Relaxed structures from a DFT study of CoSi2 (Fm-3m); fluorite-type structure, in compression along [111]

They can include metastable forms, forms that only their symmetry keeps from distorting, and reference structures, such as a clean host or a free molecule. Many lattices were held, and may come from another functional.

The crystal (CoSi2), relaxed in r2SCAN with its compressive strain held at 0.8% and its other strains free:
{"group": "R-3m", "cell": {"a": 3.765, "c": 9.128}, "sites": [["Co", "3a", 0, 0, 0], ["Si", "6c", 0, 0, 0.251]]}

The crystal (CoSi2), relaxed in r2SCAN with its compressive strain held at 2% and its other strains free:
{"group": "R-3m", "cell": {"a": 3.778, "c": 9.018}, "sites": [["Co", "3a", 0, 0, 0], ["Si", "6c", 0, 0, 0.2526]]}

The crystal (CoSi2), relaxed in r2SCAN with its compressive strain held at 4% and its other strains free:
{"group": "R-3m", "cell": {"a": 3.799, "c": 8.834}, "sites": [["Co", "3a", 0, 0, 0], ["Si", "6c", 0, 0, 0.2554]]}

The crystal (CoSi2), relaxed in r2SCAN with its compressive strain held at 6% and its other strains free:
{"group": "R-3m", "cell": {"a": 3.821, "c": 8.65}, "sites": [["Co", "3a", 0, 0, 0], ["Si", "6c", 0, 0, 0.2582]]}

The crystal (CoSi2), relaxed in r2SCAN with its compressive strain held at 8% and its other strains free:
{"group": "R-3m", "cell": {"a": 3.841, "c": 8.466}, "sites": [["Co", "3a", 0, 0, 0], ["Si", "6c", 0, 0, 0.2611]]}

The crystal (CoSi2), relaxed in r2SCAN with its compressive strain held at 10% and its other strains free:
{"group": "R-3m", "cell": {"a": 3.863, "c": 8.282}, "sites": [["Co", "3a", 0, 0, 0], ["Si", "6c", 0, 0, 0.2645]]}

The crystal (CoSi2), relaxed in r2SCAN with its compressive strain held at 12% and its other strains free:
{"group": "R-3m", "cell": {"a": 3.887, "c": 8.098}, "sites": [["Co", "3a", 0, 0, 0], ["Si", "6c", 0, 0, 0.2683]]}

The crystal (CoSi2), relaxed in r2SCAN with its compressive strain held at 14% and its other strains free:
{"group": "R-3m", "cell": {"a": 3.905, "c": 7.914}, "sites": [["Co", "3a", 0, 0, 0], ["Si", "6c", 0, 0, 0.2713]]}

The crystal (CoSi2), relaxed in r2SCAN with its compressive strain held at 16% and its other strains free:
{"group": "R-3m", "cell": {"a": 3.928, "c": 7.73}, "sites": [["Co", "3a", 0, 0, 0], ["Si", "6c", 0, 0, 0.2751]]}

The crystal (CoSi2), relaxed in r2SCAN with its compressive strain held at 18% and its other strains free:
{"group": "R-3m", "cell": {"a": 3.961, "c": 7.546}, "sites": [["Co", "3a", 0, 0, 0], ["Si", "6c", 0, 0, 0.2804]]}

The crystal (CoSi2), relaxed in r2SCAN with its compressive strain held at 22% and its other strains free:
{"group": "R-3m", "cell": {"a": 4.104, "c": 7.178}, "sites": [["Co", "3a", 0, 0, 0], ["Si", "6c", 0, 0, 0.3012]]}

The crystal (CoSi2), relaxed in r2SCAN with its compressive strain held at 21% and its other strains free:
{"group": "R-3m", "cell": {"a": 4.039, "c": 7.27}, "sites": [["Co", "3a", 0, 0, 0], ["Si", "6c", 0, 0, 0.2918]]}

The crystal (CoSi2), relaxed in r2SCAN with its compressive strain held at 20.5% and its other strains free:
{"group": "R-3m", "cell": {"a": 4.024, "c": 7.316}, "sites": [["Co", "3a", 0, 0, 0], ["Si", "6c", 0, 0, 0.2896]]}

The crystal (CoSi2), relaxed in r2SCAN with its compressive strain held at 20% and its other strains free:
{"group": "R-3m", "cell": {"a": 4.011, "c": 7.362}, "sites": [["Co", "3a", 0, 0, 0], ["Si", "6c", 0, 0, 0.2877]]}

The crystal (CoSi2), relaxed in r2SCAN with its compressive strain held at 19.27% and its other strains free:
{"group": "R-3m", "cell": {"a": 3.991, "c": 7.429}, "sites": [["Co", "3a", 0, 0, 0], ["Si", "6c", 0, 0, 0.2849]]}

The crystal (CoSi2), relaxed in r2SCAN with its compressive strain held at 19.71% and its other strains free:
{"group": "R-3m", "cell": {"a": 4.003, "c": 7.388}, "sites": [["Co", "3a", 0, 0, 0], ["Si", "6c", 0, 0, 0.2865]]}

The crystal (CoSi2), relaxed in PBEsol with its compressive strain held at 0.8% and its other strains free:
{"group": "R-3m", "cell": {"a": 3.767, "c": 9.132}, "sites": [["Co", "3a", 0, 0, 0], ["Si", "6c", 0, 0, 0.251]]}

The crystal (CoSi2), relaxed in PBEsol with its compressive strain held at 2% and its other strains free:
{"group": "R-3m", "cell": {"a": 3.78, "c": 9.021}, "sites": [["Co", "3a", 0, 0, 0], ["Si", "6c", 0, 0, 0.2525]]}

The crystal (CoSi2), relaxed in PBEsol with its compressive strain held at 4% and its other strains free:
{"group": "R-3m", "cell": {"a": 3.802, "c": 8.837}, "sites": [["Co", "3a", 0, 0, 0], ["Si", "6c", 0, 0, 0.2553]]}

The crystal (CoSi2), relaxed in PBEsol with its compressive strain held at 6% and its other strains free:
{"group": "R-3m", "cell": {"a": 3.825, "c": 8.653}, "sites": [["Co", "3a", 0, 0, 0], ["Si", "6c", 0, 0, 0.2584]]}

The crystal (CoSi2), relaxed in PBEsol with its compressive strain held at 8% and its other strains free:
{"group": "R-3m", "cell": {"a": 3.847, "c": 8.469}, "sites": [["Co", "3a", 0, 0, 0], ["Si", "6c", 0, 0, 0.2613]]}

The crystal (CoSi2), relaxed in PBEsol with its compressive strain held at 10% and its other strains free:
{"group": "R-3m", "cell": {"a": 3.868, "c": 8.285}, "sites": [["Co", "3a", 0, 0, 0], ["Si", "6c", 0, 0, 0.2647]]}

The crystal (CoSi2), relaxed in PBEsol with its compressive strain held at 12% and its other strains free:
{"group": "R-3m", "cell": {"a": 3.894, "c": 8.101}, "sites": [["Co", "3a", 0, 0, 0], ["Si", "6c", 0, 0, 0.2685]]}

The crystal (CoSi2), relaxed in PBEsol with its compressive strain held at 14% and its other strains free:
{"group": "R-3m", "cell": {"a": 3.914, "c": 7.917}, "sites": [["Co", "3a", 0, 0, 0], ["Si", "6c", 0, 0, 0.272]]}

The crystal (CoSi2), relaxed in PBEsol with its compressive strain held at 16% and its other strains free:
{"group": "R-3m", "cell": {"a": 3.945, "c": 7.733}, "sites": [["Co", "3a", 0, 0, 0], ["Si", "6c", 0, 0, 0.2766]]}

The crystal (CoSi2), relaxed in PBEsol with its compressive strain held at 20% and its other strains free:
{"group": "R-3m", "cell": {"a": 4.046, "c": 7.364}, "sites": [["Co", "3a", 0, 0, 0], ["Si", "6c", 0, 0, 0.2909]]}

The crystal (CoSi2), relaxed in PBEsol with its compressive strain held at 18% and its other strains free:
{"group": "R-3m", "cell": {"a": 3.991, "c": 7.549}, "sites": [["Co", "3a", 0, 0, 0], ["Si", "6c", 0, 0, 0.2832]]}

The crystal (CoSi2), relaxed in RPBE with its compressive strain held at 0.8% and its other strains free:
{"group": "R-3m", "cell": {"a": 3.817, "c": 9.254}, "sites": [["Co", "3a", 0, 0, 0], ["Si", "6c", 0, 0, 0.2511]]}

The crystal (CoSi2), relaxed in RPBE with its compressive strain held at 2% and its other strains free:
{"group": "R-3m", "cell": {"a": 3.83, "c": 9.142}, "sites": [["Co", "3a", 0, 0, 0], ["Si", "6c", 0, 0, 0.2527]]}

The crystal (CoSi2), relaxed in RPBE with its compressive strain held at 4% and its other strains free:
{"group": "R-3m", "cell": {"a": 3.852, "c": 8.956}, "sites": [["Co", "3a", 0, 0, 0], ["Si", "6c", 0, 0, 0.2555]]}

The crystal (CoSi2), relaxed in RPBE with its compressive strain held at 6% and its other strains free:
{"group": "R-3m", "cell": {"a": 3.875, "c": 8.769}, "sites": [["Co", "3a", 0, 0, 0], ["Si", "6c", 0, 0, 0.2586]]}

The crystal (CoSi2), relaxed in RPBE with its compressive strain held at 8% and its other strains free:
{"group": "R-3m", "cell": {"a": 3.896, "c": 8.582}, "sites": [["Co", "3a", 0, 0, 0], ["Si", "6c", 0, 0, 0.2614]]}

The crystal (CoSi2), relaxed in RPBE with its compressive strain held at 10% and its other strains free:
{"group": "R-3m", "cell": {"a": 3.917, "c": 8.396}, "sites": [["Co", "3a", 0, 0, 0], ["Si", "6c", 0, 0, 0.265]]}

The crystal (CoSi2), relaxed in RPBE with its compressive strain held at 12% and its other strains free:
{"group": "R-3m", "cell": {"a": 3.942, "c": 8.209}, "sites": [["Co", "3a", 0, 0, 0], ["Si", "6c", 0, 0, 0.2685]]}

The crystal (CoSi2), relaxed in RPBE with its compressive strain held at 14% and its other strains free:
{"group": "R-3m", "cell": {"a": 3.963, "c": 8.023}, "sites": [["Co", "3a", 0, 0, 0], ["Si", "6c", 0, 0, 0.272]]}

The crystal (CoSi2), relaxed in RPBE with its compressive strain held at 16% and its other strains free:
{"group": "R-3m", "cell": {"a": 3.998, "c": 7.836}, "sites": [["Co", "3a", 0, 0, 0], ["Si", "6c", 0, 0, 0.2769]]}

The crystal (CoSi2), relaxed in RPBE with its compressive strain held at 20% and its other strains free:
{"group": "R-3m", "cell": {"a": 4.103, "c": 7.463}, "sites": [["Co", "3a", 0, 0, 0], ["Si", "6c", 0, 0, 0.2911]]}

The crystal (CoSi2), relaxed in RPBE with its compressive strain held at 18% and its other strains free:
{"group": "R-3m", "cell": {"a": 4.044, "c": 7.65}, "sites": [["Co", "3a", 0, 0, 0], ["Si", "6c", 0, 0, 0.2834]]}
